Relaxed structures from a DFT study of Hg on Ga's site in GaN (P63mc)

They can include metastable forms and reference structures, such as a clean host or a free molecule. Learned potentials proposed many of the starting structures, and made any amorphous part.

A periodic cell (Ga149HgN150, charge +1, net moment 2 μB), relaxed in HSE06:
300
Lattice="15.9242 0 0 -7.9621 13.7908 0 0 0 15.534" pbc="T T T"
Ga 0.04 1.753 0.01
Ga 9.552 1.838 0
Ga 12.742 1.774 0.018
Ga 1.653 4.589 0.006
Ga 4.796 4.599 0
Ga 7.95 4.604 0.001
Ga 11.091 4.633 0.018
Ga -3.24 7.433 0.01
Ga 0.023 7.413 0.006
Ga 9.536 7.368 -0.001
Ga -4.795 10.135 0.001
Ga 1.603 10.129 0
Ga -6.36 12.847 0.001
Ga 3.185 12.858 0.001
Ga 6.371 12.85 -0.001
N 0.006 1.823 1.958
N 3.186 1.837 1.951
N 6.372 1.84 1.951
N 9.558 1.841 1.952
N 12.741 1.832 1.958
N 1.599 4.594 1.954
N 4.781 4.598 1.952
N 7.96 4.6 1.951
N 11.141 4.603 1.958
N -3.196 7.37 1.958
N 0 7.363 1.954
N 3.18 7.353 1.951
N 6.366 7.355 1.951
N 9.551 7.357 1.952
N -4.785 10.118 1.954
N -1.594 10.117 1.951
N 1.595 10.117 1.952
N 4.775 10.111 1.951
N 7.957 10.111 1.951
N -6.37 12.864 1.954
N -3.185 12.872 1.951
N 0.002 12.874 1.951
N 3.186 12.869 1.951
N 6.369 12.869 1.952
N -1.591 4.599 2.194
Ga 1.606 0.903 2.596
Ga 4.782 0.918 2.588
Ga 7.961 0.92 2.589
Ga 11.139 0.909 2.595
Ga 14.336 0.908 2.601
Ga 0.058 3.636 2.624
Ga 12.683 3.646 2.621
Ga 3.2 3.672 2.593
Ga 6.371 3.676 2.591
Ga 9.541 3.676 2.595
Ga 1.593 6.437 2.595
Ga 4.776 6.436 2.589
Ga 7.957 6.439 2.59
Ga 11.139 6.446 2.601
Ga -1.6 6.508 2.624
Ga -3.192 9.215 2.596
Ga 0.002 9.211 2.593
Ga 3.184 9.193 2.589
Ga 6.367 9.193 2.589
Ga 9.549 9.197 2.591
Ga 4.777 11.947 2.59
Ga 7.962 11.947 2.591
Ga -4.776 11.954 2.593
Ga -1.592 11.958 2.588
Ga 1.591 11.954 2.591
N 1.595 0.917 4.545
N 4.779 0.92 4.54
N 7.963 0.921 4.54
N 11.147 0.919 4.543
N 14.332 0.918 4.549
N 3.186 3.677 4.543
N 6.37 3.678 4.541
N 9.553 3.679 4.543
N 1.589 6.435 4.544
N 4.775 6.435 4.54
N 7.96 6.436 4.541
N 11.145 6.437 4.549
N -3.186 9.198 4.545
N 0 9.197 4.543
N 3.183 9.193 4.54
N 6.368 9.193 4.541
N 9.553 9.195 4.541
N -4.776 11.953 4.543
N -1.592 11.954 4.54
N 1.592 11.953 4.541
N 4.776 11.951 4.541
N 7.962 11.951 4.541
N 0.007 3.671 4.564
N 12.732 3.674 4.562
N -1.595 6.446 4.564
Ga 0.004 1.825 5.192
Ga 3.189 1.837 5.18
Ga 6.37 1.839 5.178
Ga 9.552 1.838 5.18
Ga 12.738 1.828 5.191
Ga -1.592 4.598 5.185
Ga 1.604 4.6 5.19
Ga 4.78 4.598 5.179
Ga 7.958 4.599 5.179
Ga 11.136 4.602 5.191
Ga -3.195 7.366 5.191
Ga 0.008 7.364 5.19
Ga 3.187 7.357 5.178
Ga 6.367 7.356 5.178
Ga 9.547 7.359 5.179
Ga -4.782 10.117 5.18
Ga -1.593 10.119 5.18
Ga 1.594 10.116 5.179
Ga 4.776 10.112 5.178
Ga 7.959 10.112 5.178
Ga -6.369 12.867 5.18
Ga -3.184 12.873 5.178
Ga 0 12.873 5.178
Ga 3.184 12.868 5.179
Ga 6.369 12.864 5.179
N 0.001 1.837 7.138
N 3.186 1.838 7.13
N 6.37 1.839 7.129
N 9.554 1.839 7.13
N 12.739 1.839 7.138
N -1.592 4.598 7.135
N 1.593 4.597 7.137
N 4.777 4.597 7.13
N 7.961 4.598 7.13
N 11.146 4.598 7.138
N -3.187 7.358 7.138
N 0 7.357 7.137
N 3.184 7.355 7.129
N 6.367 7.355 7.129
N 9.551 7.356 7.129
N -4.78 10.114 7.13
N -1.593 10.116 7.13
N 1.592 10.114 7.13
N 4.775 10.112 7.129
N 7.96 10.112 7.129
N -6.371 12.87 7.13
N -3.185 12.872 7.129
N 0 12.873 7.129
N 3.185 12.871 7.13
N 6.368 12.868 7.129
Ga 1.598 0.915 7.765
Ga 4.779 0.919 7.766
Ga 7.961 0.919 7.765
Ga 11.143 0.917 7.766
Ga 14.332 0.913 7.765
Ga 0.001 3.676 7.77
Ga 3.189 3.675 7.766
Ga 6.369 3.677 7.765
Ga 9.549 3.676 7.766
Ga 12.739 3.678 7.77
Ga -1.593 6.438 7.77
Ga 1.595 6.438 7.767
Ga 4.777 6.436 7.766
Ga 7.959 6.437 7.766
Ga 11.14 6.44 7.765
Ga -3.186 9.201 7.765
Ga -0.001 9.2 7.766
Ga 3.184 9.194 7.766
Ga 6.368 9.193 7.765
Ga 9.552 9.195 7.765
Ga 4.776 11.949 7.766
Ga 7.962 11.95 7.765
Ga -4.777 11.953 7.764
Ga -1.592 11.955 7.766
Ga 1.591 11.953 7.765
N 1.597 0.916 9.715
N 4.779 0.92 9.718
N 7.963 0.92 9.718
N 11.144 0.918 9.717
N 14.331 0.913 9.714
N 0 3.676 9.726
N 3.188 3.675 9.718
N 6.37 3.677 9.717
N 9.551 3.677 9.717
N 12.74 3.679 9.728
N -1.595 6.438 9.726
N 1.593 6.436 9.718
N 4.775 6.436 9.718
N 7.959 6.436 9.718
N 11.141 6.439 9.714
N -3.186 9.201 9.715
N -0.001 9.198 9.718
N 3.183 9.193 9.718
N 6.367 9.193 9.718
N 9.552 9.195 9.717
N 4.776 11.95 9.718
N -4.776 11.953 9.716
N -1.592 11.954 9.718
N 1.592 11.953 9.717
N 7.961 11.95 9.717
Ga 0.003 1.825 10.339
Ga 12.74 1.829 10.339
Ga 1.6 4.598 10.344
Ga 11.138 4.603 10.339
Ga -3.196 7.365 10.339
Ga 0.005 7.362 10.344
Ga 3.187 1.836 10.353
Ga 6.37 1.839 10.352
Ga 9.553 1.838 10.352
Ga -1.589 4.599 10.353
Ga 4.779 4.597 10.351
Ga 7.959 4.599 10.351
Ga 3.186 7.356 10.354
Ga 6.367 7.356 10.353
Ga 9.548 7.359 10.352
Ga -4.782 10.117 10.35
Ga -1.594 10.117 10.353
Ga 1.593 10.116 10.351
Ga 4.776 10.111 10.353
Ga 7.959 10.112 10.352
Ga -6.369 12.867 10.35
Ga -3.185 12.872 10.352
Ga 0 12.873 10.352
Ga 3.184 12.869 10.351
Ga 6.369 12.865 10.352
N 0.003 1.814 12.289
N 3.186 1.836 12.307
N 6.372 1.839 12.306
N 9.557 1.841 12.307
N 12.742 1.826 12.295
N -1.585 4.602 12.336
N 1.604 4.599 12.299
N 4.781 4.597 12.305
N 7.961 4.599 12.305
N 11.137 4.607 12.295
N -3.206 7.371 12.289
N 0.007 7.366 12.299
N 3.181 7.354 12.31
N 6.365 7.355 12.306
N 9.547 7.358 12.307
N -4.785 10.117 12.302
N -1.595 10.116 12.307
N 1.594 10.117 12.305
N 4.774 10.111 12.306
N 7.957 10.111 12.305
N -6.371 12.864 12.302
N -3.185 12.872 12.305
N 0.001 12.874 12.306
N 3.186 12.87 12.305
N 6.368 12.865 12.307
Ga 1.601 0.904 12.94
Ga 4.781 0.918 12.941
Ga 7.962 0.92 12.94
Ga 11.144 0.914 12.935
Ga 14.335 0.908 12.936
Ga 0.034 3.644 12.897
Ga 3.197 3.673 12.938
Ga 6.371 3.677 12.938
Ga 9.548 3.679 12.935
Ga 12.72 3.667 12.873
Ga 1.591 6.435 12.94
Ga 4.776 6.435 12.941
Ga 7.956 6.438 12.94
Ga 11.138 6.445 12.936
Ga -1.605 6.483 12.897
Ga -3.194 9.21 12.94
Ga 0.001 9.207 12.938
Ga 3.183 9.194 12.941
Ga 6.366 9.193 12.94
Ga 9.55 9.198 12.94
Ga 4.776 11.947 12.94
Ga 7.963 11.947 12.94
Ga -4.777 11.953 12.939
Ga -1.592 11.957 12.941
Ga 1.592 11.955 12.938
N 0.193 3.519 14.84
N 12.55 3.569 14.83
N -1.634 6.683 14.84
N 1.626 0.874 14.892
N 4.788 0.918 14.894
N 7.967 0.923 14.895
N 11.14 0.908 14.893
N 14.339 0.906 14.896
N 3.222 3.667 14.892
N 6.377 3.675 14.893
N 9.54 3.678 14.893
N 1.578 6.428 14.9
N 4.773 6.434 14.896
N 7.955 6.438 14.896
N 11.138 6.45 14.896
N -3.209 9.246 14.892
N 0.009 9.232 14.892
N 3.181 9.192 14.896
N 6.365 9.192 14.894
N 9.548 9.199 14.895
N 4.775 11.946 14.896
N 7.963 11.945 14.895
N -4.772 11.955 14.892
N -1.589 11.963 14.894
N 1.594 11.96 14.893
Hg -1.477 4.664 15.443
Ga 3.196 1.826 15.53
Ga 6.374 1.838 15.532
Ga 3.184 7.355 15.532
Ga 6.363 7.357 15.532
Ga -1.598 10.131 15.53
Ga 4.775 10.107 15.532
Ga 7.954 10.109 15.532
Ga -3.183 12.873 15.531
Ga 0.001 12.876 15.532

A periodic cell (Ga149HgN150, net moment 1 μB), relaxed in HSE06:
300
Lattice="15.9242 0 0 -7.9621 13.7908 0 0 0 15.534" pbc="T T T"
Ga 0.034 1.798 -0.001
Ga 6.372 1.839 -0.001
Ga 9.553 1.838 0.002
Ga 12.743 1.78 0.024
Ga 4.791 4.599 0
Ga 7.952 4.603 0.002
Ga 11.098 4.63 0.024
Ga -3.203 7.405 -0.001
Ga 6.366 7.357 -0.001
Ga 9.547 7.365 0
Ga -4.788 10.129 0.001
Ga 1.601 10.125 0
Ga 4.777 10.109 -0.001
Ga 7.957 10.111 -0.001
Ga -6.362 12.855 0.001
Ga 0.001 12.874 -0.001
Ga 3.185 12.86 0.002
Ga 6.374 12.86 0
Hg -1.508 4.646 0.053
N 0.003 1.832 1.956
N 3.185 1.837 1.95
N 6.37 1.839 1.952
N 9.555 1.839 1.955
N 12.737 1.834 1.964
N 1.586 4.589 1.951
N 4.778 4.597 1.953
N 7.959 4.598 1.954
N 11.141 4.598 1.964
N -3.19 7.362 1.956
N -0.01 7.354 1.951
N 3.178 7.352 1.951
N 6.366 7.355 1.952
N 9.553 7.355 1.954
N -4.783 10.116 1.955
N -1.594 10.115 1.95
N 1.593 10.114 1.953
N 4.775 10.111 1.952
N 7.958 10.111 1.953
N -6.37 12.866 1.955
N -3.185 12.871 1.951
N 0.001 12.872 1.952
N 3.184 12.868 1.954
N 6.368 12.87 1.954
N -1.61 4.587 2.22
Ga 1.596 0.913 2.59
Ga 4.777 0.919 2.586
Ga 7.96 0.919 2.589
Ga 11.142 0.912 2.597
Ga 14.336 0.918 2.598
Ga 0.013 3.658 2.636
Ga 3.184 3.676 2.587
Ga 6.367 3.677 2.59
Ga 9.546 3.677 2.597
Ga 12.711 3.661 2.647
Ga 1.582 6.43 2.585
Ga 4.773 6.435 2.587
Ga 7.959 6.437 2.59
Ga 11.147 6.441 2.598
Ga -1.603 6.457 2.636
Ga -3.189 9.2 2.59
Ga -0.002 9.195 2.587
Ga 3.182 9.191 2.587
Ga 6.367 9.193 2.589
Ga 9.552 9.195 2.59
Ga 4.777 11.949 2.59
Ga 7.961 11.949 2.59
Ga -4.777 11.953 2.591
Ga -1.593 11.953 2.586
Ga 1.59 11.951 2.59
N 1.594 0.915 4.543
N 4.778 0.919 4.54
N 7.961 0.919 4.541
N 11.143 0.914 4.547
N 14.33 0.918 4.55
N 3.187 3.677 4.541
N 6.368 3.677 4.542
N 9.548 3.677 4.547
N 1.589 6.434 4.542
N 4.776 6.435 4.54
N 7.959 6.436 4.542
N 11.145 6.436 4.55
N -3.188 9.198 4.543
N 0 9.196 4.541
N 3.183 9.193 4.54
N 6.368 9.193 4.541
N 9.552 9.194 4.542
N 4.775 11.95 4.542
N -4.777 11.953 4.543
N -1.593 11.953 4.54
N 1.591 11.952 4.542
N 7.961 11.95 4.542
N 0.015 3.665 4.585
N 12.714 3.663 4.592
N -1.596 6.456 4.585
Ga 0.004 1.828 5.193
Ga 3.186 1.838 5.175
Ga 6.368 1.838 5.177
Ga 9.552 1.837 5.18
Ga 12.734 1.827 5.197
Ga -1.596 4.595 5.169
Ga 1.599 4.597 5.189
Ga 4.777 4.597 5.176
Ga 7.957 4.598 5.179
Ga 11.134 4.598 5.197
Ga -3.192 7.364 5.193
Ga 0.003 7.362 5.189
Ga 3.183 7.354 5.173
Ga 6.367 7.355 5.177
Ga 9.55 7.357 5.178
Ga -4.78 10.115 5.177
Ga -1.593 10.115 5.175
Ga 1.592 10.113 5.176
Ga 4.775 10.111 5.177
Ga 7.96 10.112 5.178
Ga -6.37 12.868 5.177
Ga -3.185 12.872 5.177
Ga -0.001 12.871 5.177
Ga 3.183 12.867 5.179
Ga 6.369 12.867 5.178
N 0.001 1.832 7.142
N 3.186 1.838 7.127
N 6.37 1.839 7.13
N 9.553 1.838 7.132
N 12.737 1.832 7.145
N -1.594 4.597 7.131
N 1.597 4.598 7.139
N 4.778 4.597 7.128
N 7.959 4.598 7.131
N 11.14 4.599 7.145
N -3.191 7.36 7.142
N 0.003 7.359 7.139
N 3.187 7.357 7.126
N 6.368 7.355 7.13
N 9.549 7.357 7.129
N -4.78 10.115 7.129
N -1.593 10.116 7.127
N 1.593 10.114 7.128
N 4.776 10.112 7.13
N 7.96 10.112 7.13
N -6.37 12.869 7.129
N -3.185 12.872 7.129
N 0 12.872 7.13
N 3.184 12.869 7.131
N 6.369 12.866 7.129
Ga 1.597 0.915 7.765
Ga 4.778 0.919 7.766
Ga 7.96 0.919 7.767
Ga 11.142 0.915 7.769
Ga 14.332 0.912 7.767
Ga 0 3.677 7.761
Ga 3.189 3.675 7.765
Ga 6.368 3.677 7.766
Ga 9.548 3.676 7.769
Ga 12.739 3.678 7.764
Ga -1.593 6.436 7.761
Ga 1.597 6.438 7.764
Ga 4.776 6.436 7.764
Ga 7.959 6.437 7.766
Ga 11.14 6.44 7.767
Ga -3.186 9.2 7.765
Ga 0 9.199 7.765
Ga 3.184 9.193 7.764
Ga 6.368 9.193 7.766
Ga 9.552 9.195 7.766
Ga 4.776 11.95 7.766
Ga -4.777 11.952 7.765
Ga -1.593 11.953 7.766
Ga 1.591 11.951 7.766
Ga 7.962 11.95 7.766
N 1.599 0.915 9.714
N 4.779 0.919 9.718
N 7.962 0.92 9.72
N 11.143 0.917 9.72
N 14.331 0.911 9.714
N 0.003 3.676 9.716
N 3.192 3.674 9.714
N 6.37 3.677 9.718
N 9.55 3.676 9.72
N 12.739 3.678 9.721
N -1.593 6.44 9.716
N 1.598 6.439 9.71
N 4.777 6.436 9.717
N 7.96 6.436 9.719
N 11.14 6.44 9.714
N -3.186 9.203 9.714
N 0 9.202 9.714
N 3.185 9.194 9.717
N 6.369 9.194 9.719
N 9.553 9.195 9.718
N -4.776 11.953 9.717
N -1.592 11.954 9.718
N 1.592 11.953 9.718
N 4.777 11.951 9.719
N 7.962 11.951 9.718
Ga 0.003 1.829 10.338
Ga 12.741 1.831 10.339
Ga -1.588 4.6 10.345
Ga 1.601 4.6 10.338
Ga 11.141 4.602 10.339
Ga -3.192 7.363 10.338
Ga 0.007 7.361 10.338
Ga 3.187 1.838 10.354
Ga 6.37 1.839 10.354
Ga 9.553 1.838 10.356
Ga 4.779 4.597 10.353
Ga 7.96 4.598 10.354
Ga 3.186 7.356 10.354
Ga 6.368 7.355 10.354
Ga 9.551 7.358 10.356
Ga -4.779 10.116 10.353
Ga -1.593 10.116 10.354
Ga 1.593 10.115 10.353
Ga 4.776 10.112 10.354
Ga 7.961 10.113 10.354
Ga -6.369 12.869 10.353
Ga -3.185 12.872 10.354
Ga 0 12.872 10.354
Ga 3.185 12.869 10.354
Ga 6.37 12.867 10.355
N 0.003 1.817 12.28
N 3.186 1.838 12.307
N 6.372 1.839 12.308
N 9.557 1.841 12.311
N 12.743 1.827 12.291
N -1.584 4.602 12.309
N 1.61 4.605 12.282
N 4.783 4.598 12.305
N 7.962 4.599 12.308
N 11.139 4.606 12.291
N -3.203 7.369 12.28
N 0.015 7.367 12.282
N 3.187 7.357 12.308
N 6.369 7.355 12.308
N 9.55 7.358 12.309
N -4.782 10.117 12.304
N -1.593 10.115 12.307
N 1.596 10.118 12.305
N 4.777 10.113 12.308
N 7.96 10.112 12.307
N -6.369 12.866 12.304
N -3.184 12.872 12.307
N 0.001 12.873 12.308
N 3.187 12.871 12.308
N 6.369 12.867 12.309
Ga 1.595 0.913 12.942
Ga 4.779 0.919 12.943
Ga 7.963 0.92 12.944
Ga 11.149 0.918 12.939
Ga 14.338 0.916 12.936
Ga 0.031 3.658 12.9
Ga 3.19 3.678 12.94
Ga 6.371 3.678 12.942
Ga 9.554 3.681 12.939
Ga 12.736 3.676 12.872
Ga 1.591 6.435 12.935
Ga 4.777 6.436 12.943
Ga 7.96 6.438 12.944
Ga 11.147 6.443 12.936
Ga -1.594 6.473 12.901
Ga -3.19 9.2 12.942
Ga 0.003 9.199 12.94
Ga 3.184 9.194 12.943
Ga 6.369 9.193 12.942
Ga 9.553 9.197 12.943
Ga 4.778 11.95 12.944
Ga 7.964 11.95 12.942
Ga -4.777 11.953 12.942
Ga -1.592 11.954 12.943
Ga 1.593 11.954 12.942
N 0.189 3.542 14.798
N 12.531 3.558 14.809
N -1.615 6.668 14.798
N 1.619 0.88 14.894
N 4.786 0.918 14.896
N 7.966 0.922 14.897
N 11.14 0.907 14.896
N 14.339 0.911 14.896
N 3.222 3.672 14.893
N 6.377 3.676 14.895
N 9.54 3.678 14.896
N 1.585 6.432 14.893
N 4.777 6.436 14.897
N 7.959 6.438 14.898
N 11.143 6.447 14.896
N -3.206 9.238 14.894
N 0.014 9.23 14.893
N 3.185 9.194 14.897
N 6.367 9.193 14.896
N 9.55 9.198 14.897
N 4.778 11.948 14.898
N 7.963 11.946 14.897
N -4.774 11.954 14.894
N -1.589 11.961 14.896
N 1.595 11.959 14.895
Ga 3.191 1.832 15.528
Ga 1.628 4.584 15.526
Ga 0.006 7.392 15.526
Ga 3.18 7.353 15.53
Ga -1.595 10.122 15.528
Ga -3.184 12.872 15.531

A periodic cell (Ga149HgN150, charge -1), relaxed in HSE06:
300
Lattice="15.9242 0 0 -7.9621 13.7908 0 0 0 15.534" pbc="T T T"
Ga 6.37 1.839 -0.001
Ga 9.553 1.839 -0.001
Ga 12.738 1.837 -0.002
Ga -1.597 4.589 0.011
Ga 1.596 4.589 0.011
Ga 7.961 4.596 -0.001
Ga -3.194 7.356 0.011
Ga 3.193 7.356 0.011
Ga 6.371 7.355 -0.002
Ga -1.598 10.121 0.011
Ga 1.596 10.121 0.011
Ga 7.961 10.114 -0.001
Ga -6.371 12.871 -0.001
Ga 3.185 12.873 -0.002
Ga 6.369 12.871 -0.001
N -0.001 1.834 1.949
N -0.001 7.355 1.945
N -4.782 10.116 1.949
N 4.78 10.116 1.949
N 3.184 1.837 1.952
N 6.369 1.839 1.952
N 9.553 1.839 1.952
N 12.738 1.837 1.952
N -1.595 4.59 1.962
N 1.593 4.59 1.962
N 4.779 4.596 1.95
N 7.961 4.597 1.952
N 11.144 4.596 1.95
N -3.193 7.358 1.962
N 3.191 7.358 1.962
N 6.371 7.356 1.952
N 9.552 7.356 1.952
N -1.599 10.118 1.962
N 1.597 10.118 1.962
N 7.961 10.114 1.952
N -6.371 12.871 1.952
N -3.187 12.873 1.952
N -0.001 12.874 1.95
N 3.186 12.873 1.952
N 6.37 12.871 1.952
Ga 1.592 0.919 2.588
Ga 4.776 0.92 2.588
Ga 7.961 0.92 2.589
Ga 11.146 0.919 2.588
Ga 14.331 0.919 2.588
Ga -0.001 3.672 2.588
Ga 3.187 3.675 2.589
Ga 6.369 3.678 2.589
Ga 9.554 3.678 2.589
Ga 12.735 3.675 2.589
Ga -1.591 6.437 2.581
Ga 1.589 6.437 2.581
Ga 4.78 6.434 2.589
Ga 7.961 6.436 2.588
Ga 11.143 6.434 2.589
Ga -3.19 9.197 2.588
Ga -0.001 9.191 2.581
Ga 3.189 9.197 2.588
Ga 6.369 9.194 2.588
Ga 9.553 9.194 2.588
Ga -4.779 11.952 2.588
Ga -1.594 11.956 2.589
Ga 1.592 11.956 2.589
Ga 4.777 11.952 2.588
Ga 7.961 11.952 2.589
N 1.592 0.919 4.54
N 4.777 0.92 4.54
N 7.961 0.92 4.542
N 11.146 0.92 4.54
N 14.331 0.918 4.54
N -0.001 3.67 4.533
N 3.19 3.674 4.537
N 6.37 3.677 4.542
N 9.553 3.677 4.542
N 12.733 3.674 4.537
N -1.595 6.435 4.534
N 1.593 6.435 4.534
N 4.783 6.433 4.537
N 7.961 6.435 4.54
N 11.14 6.433 4.537
N -3.192 9.198 4.533
N -0.001 9.196 4.534
N 3.19 9.198 4.533
N 6.37 9.194 4.54
N 9.553 9.194 4.54
N -4.779 11.953 4.54
N -1.593 11.959 4.537
N 1.592 11.959 4.537
N 4.777 11.953 4.54
N 7.961 11.952 4.541
Ga -0.001 1.838 5.179
Ga 3.184 1.839 5.178
Ga 6.369 1.839 5.179
Ga 9.554 1.839 5.179
Ga 12.738 1.838 5.178
Ga -1.593 4.592 5.165
Ga 1.592 4.592 5.165
Ga 4.776 4.597 5.18
Ga 7.961 4.597 5.179
Ga 11.146 4.597 5.18
Ga -3.19 7.358 5.165
Ga -0.001 7.355 5.179
Ga 3.189 7.358 5.165
Ga 6.369 7.355 5.178
Ga 9.553 7.355 5.178
Ga -4.779 10.114 5.179
Ga -1.598 10.116 5.165
Ga 1.596 10.116 5.165
Ga 4.777 10.114 5.179
Ga 7.961 10.113 5.178
Ga -6.37 12.872 5.178
Ga -3.186 12.872 5.178
Ga -0.001 12.871 5.18
Ga 3.184 12.872 5.178
Ga 6.369 12.872 5.178
N -0.001 1.834 7.13
N 3.185 1.835 7.128
N 6.369 1.839 7.131
N 9.554 1.839 7.131
N 12.738 1.835 7.128
N -1.594 4.578 7.104
N 1.592 4.578 7.104
N 4.776 4.597 7.131
N 7.961 4.597 7.131
N 11.147 4.597 7.131
N -3.202 7.364 7.104
N -0.001 7.355 7.129
N 3.201 7.364 7.104
N 6.373 7.357 7.128
N 9.55 7.357 7.128
N -4.782 10.116 7.13
N -1.609 10.123 7.104
N 1.608 10.123 7.104
N 4.781 10.116 7.13
N 7.961 10.114 7.13
N -6.371 12.871 7.13
N -3.189 12.874 7.128
N -0.001 12.871 7.131
N 3.187 12.874 7.128
N 6.37 12.871 7.13
Ga -1.614 6.424 7.743
Ga 1.612 6.424 7.743
Ga -0.001 9.218 7.743
Ga 1.592 0.92 7.767
Ga 4.776 0.919 7.767
Ga 7.961 0.918 7.769
Ga 11.147 0.919 7.767
Ga 14.331 0.92 7.767
Ga -0.001 3.681 7.762
Ga 3.181 3.676 7.77
Ga 6.368 3.678 7.769
Ga 9.555 3.678 7.769
Ga 12.742 3.676 7.77
Ga 4.776 6.44 7.77
Ga 7.961 6.437 7.767
Ga 11.146 6.439 7.77
Ga -3.183 9.192 7.762
Ga 3.181 9.193 7.762
Ga 6.369 9.194 7.767
Ga 9.554 9.194 7.767
Ga -4.778 11.952 7.767
Ga -1.596 11.95 7.77
Ga 1.595 11.95 7.77
Ga 4.776 11.952 7.767
Ga 7.961 11.952 7.766
N -1.806 6.313 9.627
N 1.804 6.313 9.627
N -0.001 9.439 9.627
N 1.591 0.915 9.721
N 4.778 0.92 9.719
N 7.961 0.925 9.72
N 11.145 0.92 9.719
N 14.332 0.915 9.721
N 3.207 3.639 9.719
N 12.715 3.639 9.719
N -0.001 3.674 9.717
N 6.373 3.675 9.72
N 9.549 3.675 9.72
N 4.821 6.435 9.719
N 7.961 6.435 9.719
N 11.101 6.435 9.719
N -3.189 9.196 9.717
N 3.188 9.196 9.717
N 6.373 9.197 9.721
N 9.55 9.197 9.721
N -4.783 11.954 9.721
N -1.615 11.991 9.719
N 1.613 11.991 9.719
N 4.781 11.954 9.721
N 7.961 11.952 9.719
Ga -1.616 4.578 10.349
Ga 1.615 4.578 10.349
Ga 4.777 4.597 10.348
Ga 11.146 4.597 10.348
Ga -3.214 7.345 10.349
Ga 3.212 7.345 10.349
Ga -1.598 10.143 10.349
Ga 1.597 10.143 10.349
Ga -0.001 12.872 10.348
Ga -0.001 1.841 10.353
Ga 3.189 1.827 10.357
Ga 6.369 1.839 10.353
Ga 9.554 1.839 10.353
Ga 12.734 1.827 10.357
Ga 7.961 4.597 10.353
Hg -0.001 7.355 10.39
Ga 6.382 7.357 10.357
Ga 9.541 7.357 10.357
Ga -4.776 10.112 10.353
Ga 4.774 10.112 10.353
Ga 7.961 10.116 10.356
Ga -6.373 12.87 10.356
Ga -3.194 12.882 10.357
Ga 3.192 12.882 10.357
Ga 6.371 12.87 10.356
N -0.001 1.84 12.309
N 3.185 1.834 12.312
N 6.368 1.839 12.309
N 9.554 1.839 12.309
N 12.738 1.834 12.312
N -1.598 4.594 12.311
N 1.596 4.594 12.311
N 4.778 4.596 12.308
N 7.961 4.598 12.309
N 11.145 4.596 12.308
N -3.191 7.353 12.311
N 3.189 7.353 12.311
N 6.373 7.357 12.312
N 9.549 7.357 12.312
N -4.777 10.113 12.309
N -1.593 10.119 12.311
N 1.592 10.119 12.311
N 4.776 10.113 12.309
N 7.961 10.115 12.31
N -6.372 12.871 12.31
N -3.189 12.874 12.312
N -0.001 12.873 12.308
N 3.188 12.874 12.312
N 6.37 12.871 12.31
N -0.001 7.355 12.599
Ga 1.591 0.92 12.943
Ga 4.777 0.92 12.946
Ga 7.961 0.919 12.941
Ga 11.146 0.92 12.946
Ga 14.332 0.92 12.943
Ga -0.001 3.686 12.941
Ga 3.184 3.676 12.943
Ga 6.368 3.678 12.941
Ga 9.554 3.678 12.941
Ga 12.739 3.676 12.943
Ga 4.778 6.437 12.943
Ga 7.961 6.436 12.946
Ga 11.145 6.437 12.943
Ga -3.179 9.19 12.941
Ga 3.177 9.19 12.941
Ga 6.368 9.195 12.943
Ga 9.555 9.195 12.943
Ga -4.778 11.951 12.943
Ga -1.595 11.953 12.943
Ga 1.593 11.953 12.943
Ga 4.777 11.951 12.943
Ga 7.961 11.952 12.945
Ga -1.608 6.427 12.984
Ga 1.606 6.427 12.984
Ga -0.001 9.211 12.984
N 1.592 0.918 14.898
N 4.778 0.92 14.899
N 7.961 0.921 14.896
N 11.145 0.92 14.9
N 14.331 0.918 14.898
N -0.001 3.677 14.901
N 3.188 3.673 14.899
N 6.37 3.677 14.897
N 9.553 3.677 14.897
N 12.735 3.673 14.899
N -1.617 6.422 14.942
N 1.616 6.422 14.942
N 4.783 6.435 14.899
N 7.961 6.435 14.9
N 11.14 6.435 14.899
N -3.186 9.194 14.901
N -0.001 9.222 14.942
N 3.184 9.194 14.901
N 6.37 9.195 14.898
N 9.553 9.195 14.898
N -4.779 11.953 14.898
N -1.596 11.958 14.899
N 1.594 11.958 14.899
N 4.778 11.953 14.898
N 7.961 11.952 14.899
Ga -0.001 1.839 15.53
Ga 3.185 1.837 15.532
Ga 4.777 4.597 15.531
Ga 11.145 4.597 15.531
Ga -0.001 7.355 15.509
Ga 9.552 7.355 15.532
Ga -4.778 10.113 15.53
Ga 4.776 10.113 15.53
Ga -3.187 12.873 15.532
Ga -0.001 12.872 15.531
